Relaxed structures: F-43m BAs(110) on P3221 SiO2(01-11)

4 cells of BAs(110) on 2 of SiO2(01-11), with [001] along [2-1-10]; the film is strained by +2.0% and +1.2% in the plane and −0.3% along its normal. The learned potential PET-MAD placed the film on the substrate, for up to three pairs of terminations. DFT then relaxed up to 6 Å on each side of the interface, with the rest of the substrate held and the rest of the film rigid, and the same atoms of each slab alone.

The strained slab of F-43m BAs(110) alone (56 As and 56 B atoms), relaxed in r2SCAN+rVV10:
112
Lattice="4.874 0 0 0 13.6808 0 0 0 35.84" pbc="T T F"
As 2.9 0.634 6.857
As 2.9 4.053 6.856
As 2.9 7.473 6.857
As 2.899 10.894 6.857
B 1.902 2.344 7.382
B 1.902 5.763 7.382
B 1.902 9.184 7.381
B 1.902 12.605 7.381
B 4.064 0.633 8.658
As 0.366 2.344 8.66
B 4.063 4.054 8.658
As 0.366 5.763 8.659
B 4.065 7.474 8.658
As 0.367 9.184 8.659
B 4.064 10.894 8.658
As 0.367 12.603 8.66
As 2.843 0.633 10.337
As 2.842 4.054 10.337
As 2.843 7.473 10.337
As 2.842 10.894 10.337
B 1.637 2.343 10.351
B 1.637 5.764 10.351
B 1.638 9.183 10.352
B 1.638 12.604 10.352
B 4.064 0.633 12.024
As 0.403 2.343 12.024
B 4.064 4.053 12.024
As 0.403 5.763 12.024
B 4.064 7.473 12.024
As 0.403 9.183 12.024
B 4.064 10.893 12.024
As 0.403 12.604 12.024
As 2.84 0.633 13.708
B 1.627 2.343 13.708
As 2.84 4.053 13.708
B 1.627 5.763 13.708
As 2.84 7.473 13.708
B 1.627 9.183 13.708
As 2.84 10.894 13.708
B 1.627 12.603 13.708
B 4.064 0.633 15.393
As 0.403 2.343 15.392
B 4.064 4.053 15.393
As 0.403 5.763 15.392
B 4.064 7.473 15.393
As 0.403 9.183 15.392
B 4.064 10.893 15.393
As 0.403 12.604 15.392
As 2.84 0.633 17.077
B 1.627 2.343 17.077
As 2.84 4.053 17.077
B 1.627 5.763 17.077
As 2.84 7.473 17.077
B 1.627 9.183 17.077
As 2.84 10.894 17.077
B 1.627 12.603 17.077
B 4.064 0.633 18.761
As 0.403 2.343 18.761
B 4.064 4.053 18.761
As 0.403 5.763 18.761
B 4.064 7.473 18.761
As 0.403 9.183 18.761
B 4.064 10.893 18.761
As 0.403 12.604 18.761
As 2.84 0.633 20.445
B 1.627 2.343 20.446
As 2.84 4.053 20.445
B 1.627 5.763 20.446
As 2.84 7.473 20.445
B 1.627 9.183 20.446
As 2.84 10.894 20.445
B 1.627 12.603 20.446
B 4.064 0.633 22.13
As 0.403 2.343 22.13
B 4.064 4.053 22.13
As 0.403 5.763 22.13
B 4.064 7.473 22.13
As 0.403 9.183 22.13
B 4.064 10.893 22.13
As 0.403 12.604 22.13
As 2.84 0.633 23.814
B 1.627 2.343 23.814
As 2.84 4.053 23.814
B 1.627 5.763 23.814
As 2.84 7.473 23.814
B 1.627 9.183 23.814
As 2.84 10.894 23.814
B 1.627 12.603 23.814
B 4.072 0.633 25.487
As 0.408 2.345 25.496
B 4.072 4.053 25.487
As 0.408 5.765 25.496
B 4.072 7.473 25.487
As 0.408 9.185 25.496
B 4.072 10.894 25.487
As 0.408 12.606 25.496
As 2.803 0.633 27.181
B 1.629 2.341 27.186
As 2.803 4.054 27.181
B 1.629 5.761 27.186
As 2.803 7.474 27.181
B 1.629 9.181 27.186
As 2.803 10.894 27.181
B 1.629 12.602 27.186
B 4.329 0.633 28.465
B 4.329 4.054 28.465
B 4.329 7.474 28.465
B 4.329 10.894 28.465
As 0.456 2.342 28.973
As 0.456 5.762 28.973
As 0.456 9.183 28.973
As 0.456 12.603 28.973
